Relaxed structures from a DFT study of Cr on W's site in free-standing monolayer 2H-WSe2

They can include metastable forms and reference structures, such as a clean host or a free molecule. Learned potentials proposed many of the starting structures, and made any amorphous part.

A slab (CrSe72W35, net moment 2 μB), relaxed in HSE06:
108
Lattice="19.7233 0 0 -9.8616 17.0809 0 0 0 19" pbc="T T F"
Se 3.284 1.889 7.841
Se 6.575 1.895 7.837
Se 9.856 1.899 7.837
Se 13.135 1.899 7.838
Se 16.418 1.908 7.849
Se 1.638 4.746 7.831
Se 4.927 4.742 7.841
Se 8.214 4.746 7.838
Se 11.499 4.748 7.839
Se -1.646 4.774 7.81
Se 14.784 4.755 7.838
Se -3.289 7.595 7.839
Se 0.003 7.592 7.842
Se 3.288 7.59 7.837
Se 6.573 7.592 7.838
Se 9.858 7.594 7.838
Se 13.145 7.596 7.837
Se -4.923 10.433 7.836
Se -1.637 10.435 7.836
Se 1.647 10.436 7.837
Se 4.932 10.438 7.837
Se 8.218 10.443 7.841
Se 11.508 10.439 7.838
Se -6.55 13.267 7.834
Se -3.273 13.277 7.837
Se 0.006 13.281 7.836
Se 3.288 13.282 7.842
Se 6.571 13.289 7.831
Se 9.868 13.292 7.841
Se -8.175 16.107 7.839
Se -4.903 16.119 7.834
Se -1.635 16.127 7.836
Se 1.64 16.131 7.839
Se 4.904 16.12 7.81
Se -0.022 1.849 7.914
Se 8.249 16.175 7.914
W 9.861 0.001 9.5
W 16.34 0 9.5
W 4.931 2.839 9.5
W 8.215 2.847 9.5
W 11.496 2.848 9.5
W -1.692 2.93 9.5
W 1.657 2.867 9.5
W 14.772 2.858 9.5
W -3.285 5.697 9.5
W -0.007 5.688 9.5
W 3.28 5.694 9.5
W 6.572 5.695 9.5
W 9.857 5.696 9.5
W 13.143 5.701 9.5
W -4.932 8.54 9.5
W -1.643 8.542 9.5
W 1.649 8.541 9.5
W 4.931 8.54 9.5
W 8.216 8.542 9.5
W 11.503 8.543 9.5
W -6.564 11.376 9.5
W -3.279 11.381 9.5
W 0.005 11.384 9.5
W 3.289 11.382 9.5
W 6.57 11.393 9.5
W 9.868 11.391 9.5
W -8.184 14.211 9.5
W -4.912 14.223 9.5
W -1.634 14.229 9.5
W 1.643 14.233 9.5
W 4.932 14.243 9.5
W 8.208 14.212 9.5
Cr -9.71 16.993 9.5
W -6.537 17.063 9.5
W -3.273 17.077 9.5
W 3.285 17.077 9.5
Se -0.022 1.849 11.086
Se 8.249 16.175 11.086
Se 3.284 1.889 11.159
Se 6.575 1.895 11.162
Se 9.856 1.899 11.163
Se 13.135 1.899 11.162
Se 16.418 1.908 11.152
Se 1.638 4.746 11.169
Se 4.927 4.742 11.158
Se 8.214 4.746 11.161
Se 11.499 4.748 11.16
Se -1.646 4.774 11.19
Se 14.784 4.756 11.162
Se -3.289 7.595 11.161
Se 0.003 7.592 11.158
Se 3.288 7.59 11.162
Se 6.573 7.592 11.162
Se 9.858 7.594 11.161
Se 13.145 7.596 11.163
Se -4.923 10.433 11.163
Se -1.637 10.435 11.163
Se 1.647 10.436 11.163
Se 4.932 10.438 11.163
Se 8.218 10.443 11.158
Se 11.508 10.438 11.162
Se -6.55 13.267 11.166
Se -3.273 13.277 11.163
Se 0.006 13.281 11.163
Se 3.288 13.282 11.158
Se 6.571 13.289 11.169
Se 9.868 13.292 11.159
Se -8.175 16.107 11.162
Se -4.903 16.119 11.166
Se -1.635 16.127 11.163
Se 1.64 16.131 11.161
Se 4.904 16.12 11.19

A slab (CrSe72W35, charge +2), relaxed in HSE06:
108
Lattice="19.7233 0 0 -9.8616 17.0809 0 0 0 19" pbc="T T F"
Se 3.282 1.898 7.834
Se 6.575 1.894 7.836
Se 9.857 1.896 7.836
Se 13.151 1.901 7.836
Se 16.443 1.893 7.832
Se -1.637 4.741 7.832
Se 1.643 4.735 7.833
Se 4.925 4.741 7.837
Se 8.218 4.748 7.836
Se 11.509 4.741 7.836
Se 14.79 4.742 7.836
Se -3.283 7.585 7.837
Se -0.003 7.587 7.837
Se 3.288 7.593 7.837
Se 6.578 7.588 7.835
Se 9.858 7.59 7.836
Se 13.15 7.596 7.835
Se -4.936 10.438 7.837
Se -1.643 10.442 7.836
Se 1.648 10.435 7.836
Se 4.929 10.438 7.836
Se 8.219 10.444 7.837
Se 11.508 10.438 7.836
Se -6.576 13.296 7.834
Se -3.285 13.283 7.836
Se -0.003 13.284 7.836
Se 3.291 13.29 7.837
Se 6.582 13.29 7.832
Se 9.858 13.289 7.834
Se -4.942 16.129 7.834
Se -1.645 16.136 7.837
Se 1.65 16.13 7.837
Se 4.937 16.129 7.832
Se -0.003 1.824 7.892
Se -8.268 16.159 7.886
Se 8.283 16.172 7.893
W 3.281 0.005 9.5
W 13.157 0.005 9.5
W 16.434 0 9.5
W 1.635 2.839 9.5
W 4.932 2.841 9.5
W 11.501 2.842 9.5
W 14.802 2.842 9.5
W 18.077 2.848 9.5
W 8.216 2.851 9.5
W 0.006 5.684 9.5
W 3.282 5.694 9.5
W 6.57 5.689 9.5
W 9.867 5.691 9.5
W 13.149 5.7 9.5
W 16.436 5.682 9.5
W -4.926 8.537 9.5
W -1.644 8.545 9.5
W 1.64 8.535 9.5
W 4.937 8.538 9.5
W 8.217 8.546 9.5
W 11.501 8.538 9.5
W -6.578 11.398 9.5
W -3.292 11.383 9.5
W 0.006 11.385 9.5
W 3.288 11.393 9.5
W 6.572 11.39 9.5
W 9.868 11.39 9.5
W -4.927 14.233 9.5
W -1.645 14.24 9.5
W 1.64 14.23 9.5
W 4.943 14.235 9.5
W 8.219 14.245 9.5
W 11.499 14.234 9.5
Cr -9.845 17.074 9.5
W -3.297 17.076 9.5
W 0.006 17.079 9.5
Se -0.003 1.824 11.109
Se -8.268 16.159 11.115
Se 8.283 16.172 11.107
Se 3.282 1.898 11.166
Se 6.575 1.894 11.164
Se 9.857 1.896 11.165
Se 13.151 1.901 11.164
Se 16.442 1.893 11.168
Se -1.637 4.741 11.168
Se 1.643 4.735 11.168
Se 4.925 4.741 11.163
Se 8.218 4.748 11.164
Se 11.509 4.741 11.164
Se 14.79 4.742 11.164
Se -3.283 7.585 11.163
Se -0.003 7.587 11.163
Se 3.288 7.593 11.164
Se 6.578 7.588 11.165
Se 9.858 7.59 11.164
Se 13.15 7.596 11.165
Se -4.936 10.438 11.163
Se -1.643 10.442 11.165
Se 1.648 10.435 11.164
Se 4.929 10.438 11.164
Se 8.219 10.444 11.163
Se 11.508 10.438 11.164
Se -6.576 13.296 11.166
Se -3.285 13.283 11.164
Se -0.003 13.284 11.164
Se 3.291 13.29 11.163
Se 6.582 13.29 11.168
Se 9.858 13.289 11.167
Se -4.942 16.129 11.166
Se -1.645 16.136 11.164
Se 1.65 16.13 11.163
Se 4.937 16.129 11.168

A slab (CrSe72W35, charge -1, net moment 1 μB), relaxed in r2SCAN+rVV10:
108
Lattice="19.7951 0 0 -9.8975 17.143 0 0 0 19" pbc="T T F"
Se 3.282 1.9 7.841
Se 6.589 1.9 7.84
Se 9.898 1.9 7.837
Se 13.207 1.9 7.84
Se 16.514 1.901 7.84
Se -1.648 4.788 7.83
Se 1.649 4.788 7.83
Se 4.942 4.76 7.837
Se 8.245 4.755 7.838
Se 11.55 4.755 7.838
Se 14.854 4.76 7.837
Se -3.298 7.629 7.836
Se 0 7.635 7.835
Se 3.299 7.629 7.835
Se 6.595 7.612 7.837
Se 9.898 7.61 7.837
Se 13.201 7.612 7.837
Se -4.95 10.478 7.836
Se -1.65 10.485 7.836
Se 1.65 10.485 7.836
Se 4.95 10.477 7.835
Se 8.242 10.461 7.838
Se 11.554 10.461 7.839
Se -6.6 13.331 7.822
Se -3.305 13.336 7.84
Se 0 13.338 7.835
Se 3.305 13.336 7.84
Se 6.601 13.331 7.821
Se 9.898 13.288 7.82
Se -4.967 16.186 7.831
Se -1.656 16.191 7.839
Se 1.656 16.191 7.838
Se 4.968 16.186 7.83
Se 0 1.929 7.855
Se -8.33 16.204 7.908
Se 8.33 16.204 7.906
W 9.898 -0.002 9.501
Cr 0 0.144 9.5
W 8.246 2.85 9.501
W -1.646 2.897 9.501
W 1.646 2.897 9.501
W 4.937 2.857 9.501
W 11.55 2.85 9.501
W 14.859 2.857 9.501
W -3.297 5.727 9.501
W 0 5.735 9.501
W 3.298 5.727 9.501
W 6.593 5.708 9.501
W 9.898 5.707 9.501
W 13.202 5.708 9.501
W -4.947 8.574 9.501
W -1.649 8.582 9.501
W 1.65 8.582 9.501
W 4.948 8.574 9.501
W 8.245 8.558 9.501
W 11.551 8.557 9.501
W -6.592 11.434 9.501
W -3.301 11.429 9.501
W 0 11.436 9.501
W 3.302 11.429 9.501
W 6.593 11.433 9.5
W 9.898 11.406 9.5
W 8.266 14.204 9.5
W 11.53 14.204 9.5
W -4.962 14.286 9.501
W -1.65 14.287 9.501
W 1.65 14.286 9.501
W 4.963 14.286 9.5
W -6.6 17.136 9.501
W -3.313 17.136 9.501
W 3.314 17.136 9.5
W 6.601 17.137 9.5
Se 0 1.929 11.147
Se -8.33 16.203 11.092
Se 8.33 16.203 11.093
Se 3.282 1.9 11.161
Se 6.589 1.9 11.162
Se 9.898 1.9 11.166
Se 13.207 1.9 11.162
Se 16.513 1.9 11.161
Se -1.648 4.788 11.172
Se 1.649 4.788 11.172
Se 4.942 4.76 11.166
Se 8.245 4.755 11.164
Se 11.55 4.755 11.164
Se 14.854 4.76 11.165
Se -3.298 7.629 11.167
Se 0.001 7.635 11.167
Se 3.299 7.629 11.167
Se 6.595 7.613 11.165
Se 9.898 7.61 11.165
Se 13.201 7.612 11.165
Se -4.95 10.478 11.166
Se -1.65 10.485 11.166
Se 1.651 10.485 11.166
Se 4.951 10.478 11.166
Se 8.242 10.462 11.162
Se 11.553 10.461 11.163
Se -6.601 13.331 11.18
Se -3.305 13.336 11.162
Se 0 13.338 11.167
Se 3.306 13.336 11.161
Se 6.601 13.331 11.179
Se 9.897 13.289 11.18
Se -4.968 16.186 11.171
Se -1.656 16.191 11.164
Se 1.656 16.191 11.163
Se 4.968 16.186 11.17

A slab (CrSe72W35, charge -1, net moment 3 μB), relaxed in r2SCAN+rVV10:
108
Lattice="19.7951 0 0 -9.8975 17.143 0 0 0 19" pbc="T T F"
Se 3.288 1.895 7.836
Se 6.594 1.899 7.837
Se 9.895 1.901 7.835
Se 13.195 1.901 7.836
Se -1.65 4.813 7.801
Se 1.647 4.778 7.829
Se 4.942 4.758 7.839
Se 8.244 4.757 7.836
Se 11.546 4.758 7.838
Se 14.847 4.764 7.837
Se -3.301 7.629 7.837
Se 0.004 7.632 7.837
Se 3.3 7.625 7.833
Se 6.595 7.614 7.836
Se 9.896 7.614 7.836
Se 13.197 7.616 7.834
Se -4.945 10.474 7.833
Se -1.646 10.48 7.833
Se 1.651 10.48 7.834
Se 4.951 10.476 7.833
Se 8.243 10.468 7.839
Se 11.552 10.465 7.838
Se -6.586 13.32 7.827
Se -3.293 13.329 7.836
Se 0.003 13.332 7.833
Se 3.303 13.33 7.84
Se 6.602 13.336 7.826
Se 9.905 13.303 7.822
Se -4.942 16.181 7.833
Se -1.648 16.186 7.834
Se 1.649 16.188 7.839
Se 4.931 16.172 7.802
Se -0.02 1.913 7.891
Se 16.506 1.902 7.857
Se -8.243 16.165 7.85
Se 8.317 16.23 7.933
Cr 0.17 0.026 9.5
W 4.94 2.849 9.5
W 1.664 2.892 9.5
W 8.246 2.853 9.5
W 11.544 2.85 9.5
W 14.839 2.859 9.5
W -1.68 2.975 9.5
W -3.292 5.724 9.5
W -0.008 5.726 9.5
W 3.293 5.726 9.5
W 6.594 5.71 9.5
W 9.894 5.71 9.5
W 13.199 5.714 9.5
W -4.951 8.574 9.5
W -1.649 8.581 9.5
W 1.655 8.58 9.5
W 4.947 8.573 9.5
W 8.245 8.563 9.5
W 11.549 8.561 9.5
W -6.586 11.424 9.5
W -3.294 11.424 9.5
W 0.003 11.431 9.5
W 3.301 11.423 9.5
W 6.589 11.434 9.5
W 9.899 11.417 9.5
W 8.267 14.216 9.5
W 11.548 14.209 9.5
W -4.943 14.277 9.5
W -1.643 14.282 9.5
W 1.649 14.281 9.5
W 4.954 14.294 9.5
W -6.58 17.13 9.5
W -3.295 17.135 9.5
W -0.003 17.141 9.5
W 3.308 17.134 9.5
W 6.513 17.11 9.5
Se -0.02 1.913 11.109
Se 16.506 1.902 11.143
Se 8.317 16.23 11.067
Se 3.288 1.895 11.163
Se 6.594 1.9 11.162
Se 9.894 1.901 11.165
Se 13.195 1.901 11.165
Se -1.65 4.813 11.199
Se 1.647 4.778 11.171
Se 4.942 4.758 11.161
Se 8.244 4.757 11.164
Se 11.546 4.758 11.162
Se 14.847 4.764 11.164
Se -3.301 7.629 11.163
Se 0.004 7.632 11.162
Se 3.3 7.625 11.167
Se 6.595 7.614 11.164
Se 9.896 7.614 11.164
Se 13.198 7.616 11.166
Se -4.944 10.474 11.167
Se -1.646 10.48 11.167
Se 1.651 10.48 11.166
Se 4.95 10.476 11.167
Se 8.242 10.468 11.161
Se 11.552 10.465 11.162
Se -6.586 13.32 11.174
Se -3.293 13.329 11.164
Se 0.003 13.332 11.167
Se 3.303 13.329 11.16
Se 6.602 13.336 11.174
Se 9.905 13.303 11.179
Se -8.242 16.165 11.15
Se -4.943 16.181 11.167
Se -1.648 16.186 11.166
Se 1.649 16.188 11.161
Se 4.931 16.172 11.199

A slab (CrSe72W35, charge -1, net moment 1 μB), relaxed in HSE06:
108
Lattice="19.7233 0 0 -9.8616 17.0809 0 0 0 19" pbc="T T F"
Se 3.268 1.891 7.848
Se 6.565 1.893 7.842
Se 9.862 1.893 7.839
Se 13.158 1.893 7.842
Se 16.456 1.891 7.848
Se 4.924 4.743 7.839
Se 8.215 4.737 7.841
Se 11.508 4.737 7.841
Se 14.799 4.743 7.839
Se -1.644 4.781 7.831
Se 1.644 4.781 7.831
Se -3.288 7.604 7.838
Se 0 7.613 7.837
Se 3.288 7.604 7.838
Se 6.57 7.583 7.839
Se 9.862 7.58 7.839
Se 13.153 7.584 7.839
Se -4.932 10.439 7.837
Se -1.644 10.448 7.838
Se 1.644 10.448 7.838
Se 4.931 10.439 7.837
Se 8.211 10.42 7.841
Se 11.512 10.42 7.841
Se 9.862 13.233 7.823
Se -6.578 13.279 7.827
Se -3.292 13.287 7.843
Se 0 13.29 7.838
Se 3.292 13.287 7.843
Se 6.578 13.279 7.827
Se -4.942 16.124 7.831
Se -1.648 16.131 7.841
Se 1.648 16.131 7.841
Se 4.942 16.124 7.831
Se 0 1.948 7.851
Se -8.29 16.14 7.906
Se 8.29 16.14 7.906
Cr 0 0.145 9.5
W 4.92 2.847 9.5
W 8.216 2.839 9.5
W 11.507 2.839 9.5
W 14.803 2.847 9.5
W -1.64 2.902 9.5
W 1.64 2.902 9.5
W -3.288 5.71 9.5
W 0 5.721 9.5
W 3.288 5.71 9.5
W 6.569 5.687 9.5
W 9.862 5.684 9.5
W 13.154 5.687 9.5
W -4.931 8.543 9.5
W 4.931 8.543 9.5
W 8.215 8.524 9.5
W 11.508 8.524 9.5
W -1.644 8.554 9.5
W 1.644 8.554 9.5
W -6.568 11.387 9.5
W -3.289 11.387 9.5
W 0 11.395 9.5
W 3.289 11.387 9.5
W 6.567 11.387 9.5
W 9.862 11.359 9.5
W 8.241 14.147 9.5
W 11.482 14.147 9.5
W -4.941 14.234 9.5
W -1.644 14.234 9.5
W 1.644 14.234 9.5
W 4.942 14.234 9.5
W -6.565 17.064 9.5
W -3.299 17.073 9.5
W 0 17.079 9.5
W 3.299 17.073 9.5
W 6.565 17.064 9.5
Se 0 1.948 11.149
Se -8.29 16.14 11.094
Se 8.291 16.14 11.094
Se 3.268 1.891 11.152
Se 6.565 1.893 11.158
Se 9.862 1.893 11.162
Se 13.158 1.893 11.158
Se 16.456 1.891 11.152
Se 4.924 4.743 11.161
Se 8.215 4.737 11.16
Se 11.508 4.737 11.16
Se 14.799 4.743 11.161
Se -1.644 4.781 11.169
Se 1.644 4.781 11.169
Se -3.288 7.604 11.163
Se 0 7.612 11.163
Se 3.288 7.604 11.163
Se 6.57 7.584 11.161
Se 9.862 7.58 11.162
Se 13.153 7.584 11.161
Se -4.932 10.439 11.163
Se -1.644 10.448 11.162
Se 1.644 10.448 11.162
Se 4.932 10.439 11.163
Se 8.211 10.42 11.159
Se 11.512 10.42 11.159
Se 9.862 13.233 11.177
Se -6.578 13.279 11.173
Se -3.292 13.287 11.158
Se 0 13.29 11.163
Se 3.293 13.287 11.158
Se 6.578 13.279 11.173
Se -4.942 16.124 11.17
Se -1.648 16.131 11.16
Se 1.648 16.131 11.16
Se 4.942 16.124 11.17

A slab (CrSe72W35, charge -1, net moment 3 μB), relaxed in HSE06:
108
Lattice="19.7233 0 0 -9.8616 17.0809 0 0 0 19" pbc="T T F"
Se 3.271 1.886 7.846
Se 6.568 1.892 7.841
Se 9.857 1.895 7.838
Se 13.146 1.895 7.839
Se 4.923 4.74 7.842
Se 8.213 4.74 7.84
Se 11.504 4.741 7.842
Se 14.792 4.749 7.84
Se -1.647 4.806 7.804
Se 1.64 4.769 7.831
Se -3.29 7.606 7.839
Se 0.003 7.61 7.84
Se 3.289 7.6 7.837
Se 6.57 7.586 7.839
Se 9.859 7.585 7.839
Se 13.149 7.589 7.838
Se -4.926 10.436 7.836
Se -1.64 10.444 7.836
Se 1.646 10.445 7.837
Se 4.933 10.439 7.837
Se 8.212 10.428 7.842
Se 11.511 10.425 7.842
Se 9.87 13.247 7.824
Se -6.561 13.268 7.829
Se -3.281 13.281 7.84
Se 0.004 13.285 7.836
Se 3.291 13.282 7.843
Se 6.582 13.288 7.833
Se -4.92 16.12 7.833
Se -1.641 16.127 7.838
Se 1.642 16.13 7.842
Se 4.911 16.114 7.807
Se -0.023 1.926 7.887
Se 16.445 1.897 7.864
Se -8.211 16.102 7.858
Se 8.28 16.168 7.929
Cr 0.156 0.039 9.5
W 9.859 -0.001 9.5
W 4.922 2.839 9.5
W 8.214 2.842 9.5
W 11.501 2.84 9.5
W 1.652 2.894 9.5
W 14.782 2.852 9.5
W -1.677 2.977 9.5
W -3.283 5.71 9.5
W -0.008 5.713 9.5
W 3.282 5.708 9.5
W 6.569 5.689 9.5
W 9.858 5.689 9.5
W 13.15 5.694 9.5
W -4.933 8.544 9.5
W 4.93 8.543 9.5
W 8.214 8.529 9.5
W 11.506 8.528 9.5
W -1.643 8.553 9.5
W 1.649 8.552 9.5
W -6.56 11.38 9.5
W -3.283 11.383 9.5
W 0.003 11.391 9.5
W 3.29 11.383 9.5
W 6.566 11.39 9.5
W 9.863 11.37 9.5
W 11.505 14.146 9.5
W -4.924 14.227 9.5
W -1.637 14.231 9.5
W 1.643 14.231 9.5
W 4.933 14.243 9.5
W 8.247 14.162 9.5
W 6.492 17.045 9.5
W -6.548 17.056 9.5
W -3.283 17.072 9.5
W 3.293 17.073 9.5
Se -0.023 1.926 11.113
Se 16.445 1.897 11.136
Se -8.211 16.102 11.143
Se 8.28 16.168 11.072
Se 3.271 1.886 11.155
Se 6.568 1.892 11.159
Se 9.858 1.895 11.162
Se 13.146 1.895 11.161
Se 4.923 4.74 11.158
Se 8.213 4.74 11.16
Se 11.504 4.741 11.158
Se 14.792 4.749 11.16
Se -1.647 4.806 11.196
Se 1.64 4.769 11.169
Se -3.29 7.606 11.161
Se 0.003 7.61 11.16
Se 3.289 7.6 11.163
Se 6.57 7.586 11.161
Se 9.859 7.585 11.161
Se 13.149 7.588 11.162
Se -4.926 10.436 11.164
Se -1.64 10.444 11.164
Se 1.646 10.445 11.163
Se 4.933 10.439 11.164
Se 8.212 10.428 11.158
Se 11.511 10.425 11.159
Se 9.87 13.247 11.177
Se -6.561 13.268 11.171
Se -3.281 13.281 11.16
Se 0.004 13.285 11.164
Se 3.291 13.282 11.157
Se 6.582 13.288 11.167
Se -4.92 16.119 11.168
Se -1.641 16.127 11.162
Se 1.642 16.13 11.158
Se 4.911 16.114 11.193

A slab (CrSe72W35, charge -2, net moment 2 μB), relaxed in r2SCAN+rVV10:
108
Lattice="19.7951 0 0 -9.8975 17.143 0 0 0 19" pbc="T T F"
Se 3.28 1.894 7.845
Se 6.59 1.898 7.84
Se 9.893 1.901 7.837
Se 13.192 1.901 7.84
Se 16.482 1.916 7.83
Se -1.649 4.779 7.823
Se 1.643 4.776 7.827
Se 4.938 4.758 7.841
Se 8.242 4.758 7.839
Se 11.545 4.76 7.838
Se 14.845 4.768 7.839
Se -3.298 7.623 7.836
Se 0 7.628 7.838
Se 3.297 7.624 7.837
Se 6.593 7.617 7.837
Se 9.895 7.618 7.838
Se 13.198 7.619 7.837
Se -4.944 10.475 7.836
Se -1.645 10.478 7.835
Se 1.651 10.48 7.834
Se 4.949 10.48 7.837
Se 8.242 10.474 7.841
Se 11.551 10.472 7.839
Se -6.583 13.324 7.823
Se -3.291 13.328 7.837
Se 0.004 13.332 7.834
Se 3.304 13.336 7.842
Se 6.597 13.34 7.818
Se 9.9 13.317 7.831
Se -4.939 16.177 7.828
Se -1.646 16.185 7.837
Se 1.654 16.189 7.837
Se 4.955 16.186 7.818
Se -0.014 1.906 7.872
Se -8.25 16.175 7.869
Se 8.331 16.239 7.931
W 16.44 0.03 9.5
Cr 0.122 0.065 9.5
W 4.937 2.85 9.501
W 1.648 2.897 9.501
W 8.243 2.851 9.501
W 11.54 2.854 9.5
W 14.842 2.861 9.5
W 18.087 2.905 9.5
W -3.29 5.724 9.501
W -0.002 5.724 9.501
W 3.288 5.723 9.501
W 6.591 5.713 9.501
W 9.894 5.712 9.501
W 13.194 5.717 9.5
W -4.946 8.572 9.501
W -1.65 8.578 9.501
W 1.65 8.58 9.501
W 4.946 8.574 9.501
W 8.242 8.567 9.501
W 11.548 8.567 9.5
W -6.586 11.431 9.501
W -3.293 11.425 9.501
W 0.004 11.431 9.501
W 3.298 11.427 9.5
W 6.589 11.444 9.5
W 9.899 11.423 9.5
W 8.244 14.223 9.5
W 11.56 14.212 9.501
W -4.941 14.278 9.501
W -1.642 14.281 9.501
W 1.648 14.285 9.5
W 4.96 14.292 9.5
W -6.565 17.122 9.501
W -3.297 17.13 9.501
W 0.001 17.139 9.5
W 3.308 17.127 9.5
Se -0.015 1.905 11.128
Se -8.251 16.175 11.132
Se 8.331 16.239 11.069
Se 3.28 1.893 11.157
Se 6.59 1.898 11.162
Se 9.893 1.901 11.164
Se 13.192 1.901 11.16
Se 16.482 1.915 11.17
Se -1.65 4.779 11.178
Se 1.642 4.776 11.175
Se 4.939 4.758 11.161
Se 8.242 4.758 11.162
Se 11.545 4.76 11.163
Se 14.845 4.767 11.162
Se -3.298 7.623 11.166
Se 0 7.628 11.164
Se 3.297 7.625 11.165
Se 6.593 7.617 11.164
Se 9.895 7.618 11.163
Se 13.198 7.619 11.164
Se -4.944 10.475 11.165
Se -1.645 10.479 11.166
Se 1.651 10.48 11.167
Se 4.949 10.481 11.164
Se 8.242 10.475 11.16
Se 11.551 10.472 11.162
Se -6.583 13.324 11.178
Se -3.291 13.328 11.164
Se 0.005 13.332 11.167
Se 3.304 13.336 11.159
Se 6.597 13.34 11.182
Se 9.9 13.317 11.17
Se -4.94 16.177 11.174
Se -1.646 16.185 11.165
Se 1.654 16.189 11.164
Se 4.955 16.186 11.182

A slab (CrSe72W35, charge -2, net moment 4 μB), relaxed in r2SCAN+rVV10:
108
Lattice="19.7951 0 0 -9.8975 17.143 0 0 0 19" pbc="T T F"
Se 3.305 1.907 7.832
Se 6.603 1.904 7.838
Se 9.904 1.901 7.835
Se 13.212 1.895 7.837
Se -1.642 4.835 7.768
Se 1.647 4.783 7.823
Se 4.946 4.765 7.841
Se 8.252 4.76 7.837
Se 11.558 4.756 7.841
Se 14.862 4.754 7.837
Se -3.3 7.63 7.84
Se 0.006 7.635 7.84
Se 3.299 7.626 7.833
Se 6.599 7.619 7.837
Se 9.901 7.617 7.837
Se 13.203 7.615 7.835
Se -4.946 10.479 7.834
Se -1.65 10.481 7.832
Se 1.644 10.48 7.832
Se 4.943 10.473 7.833
Se 8.243 10.477 7.842
Se 11.55 10.473 7.839
Se -6.59 13.329 7.833
Se -3.294 13.331 7.835
Se -0.004 13.331 7.832
Se 3.288 13.321 7.84
Se 6.579 13.325 7.824
Se 9.898 13.326 7.832
Se 4.889 16.148 7.769
Se -8.217 16.171 7.828
Se -4.94 16.185 7.832
Se -1.65 16.187 7.834
Se 1.64 16.185 7.84
Se -0.005 1.873 7.925
Se 16.551 1.872 7.895
Se 8.272 16.209 7.924
W 3.337 0.011 9.5
W 11.556 2.845 9.5
W 1.699 2.907 9.5
W 4.95 2.855 9.499
W 8.257 2.855 9.5
W 14.854 2.853 9.5
W -1.625 3.047 9.5
W -3.276 5.721 9.5
W -0.014 5.728 9.5
W 3.287 5.73 9.499
W 6.601 5.715 9.499
W 9.902 5.712 9.5
W 13.212 5.712 9.5
W -4.95 8.578 9.5
W -1.647 8.586 9.5
W 1.655 8.585 9.5
W 4.947 8.573 9.5
W 8.249 8.568 9.5
W 11.553 8.564 9.5
W -6.588 11.428 9.5
W -3.295 11.427 9.5
W -0.003 11.431 9.5
W 3.29 11.417 9.5
W 6.579 11.431 9.5
W 9.9 11.428 9.5
W 8.23 14.218 9.501
W 11.555 14.245 9.5
W -4.94 14.28 9.5
W -1.646 14.283 9.5
W 1.638 14.277 9.5
W 4.93 14.291 9.5
W 6.446 17.026 9.5
Cr -9.759 17.061 9.501
W -3.294 17.135 9.5
W -0.007 17.141 9.5
W 3.304 17.12 9.5
Se -0.005 1.873 11.076
Se 16.552 1.872 11.105
Se 8.272 16.209 11.077
Se 3.305 1.907 11.167
Se 6.603 1.904 11.161
Se 9.904 1.902 11.165
Se 13.212 1.895 11.163
Se -1.642 4.835 11.232
Se 1.647 4.783 11.176
Se 4.946 4.765 11.158
Se 8.251 4.76 11.162
Se 11.558 4.756 11.158
Se 14.862 4.754 11.163
Se -3.3 7.631 11.16
Se 0.006 7.635 11.16
Se 3.299 7.626 11.166
Se 6.599 7.618 11.162
Se 9.901 7.617 11.162
Se 13.203 7.615 11.165
Se -4.946 10.479 11.166
Se -1.65 10.481 11.168
Se 1.644 10.48 11.168
Se 4.943 10.473 11.166
Se 8.243 10.476 11.158
Se 11.55 10.472 11.161
Se -6.59 13.329 11.168
Se -3.294 13.331 11.165
Se -0.004 13.331 11.168
Se 3.288 13.32 11.16
Se 6.579 13.325 11.177
Se 9.898 13.326 11.169
Se 4.889 16.148 11.232
Se -8.217 16.172 11.173
Se -4.94 16.185 11.167
Se -1.65 16.187 11.166
Se 1.639 16.185 11.16
